Relaxed crystal structures

NaGdTi2O6 (Pmn21), relaxed in r2SCAN+U:
{"group": "Pmn2_1", "cell": {"a": 7.614, "b": 5.487, "c": 5.332}, "sites": [["Na", "2a", 0, 0.2196, 0], ["Gd", "2a", 0, 0.6883, 0.4831], ["Ti", "4b", 0.2479, 0.2375, 0.4868], ["O", "2a", 0, 0.2703, 0.5713], ["O", "2a", 0, 0.7719, 0.9081], ["O", "4b", 0.2032, 0.9497, 0.3007], ["O", "4b", 0.2121, 0.4626, 0.2163]]}

Li5Ni3Ti2O10 (P-1), relaxed in r2SCAN+U:
{"group": "P-1", "cell": {"a": 5.053, "b": 5.087, "c": 7.659, "alpha": 108.74, "beta": 101.26, "gamma": 100.74}, "sites": [["Li", "1a", 0, 0, 0], ["Li", "2i", 0.092, 0.1964, 0.7049], ["Li", "2i", 0.2787, 0.5984, 0.1034], ["Ni", "1f", 0.5, 0, 0.5], ["Ni", "2i", 0.1969, 0.3936, 0.3994], ["Ti", "2i", 0.3946, 0.7828, 0.8068], ["O", "2i", 0.063, 0.6091, 0.8424], ["O", "2i", 0.1764, 0.8047, 0.5581], ["O", "2i", 0.279, 0.0127, 0.2709], ["O", "2i", 0.3637, 0.1767, 0.9583], ["O", "2i", 0.4512, 0.4166, 0.6554]]}
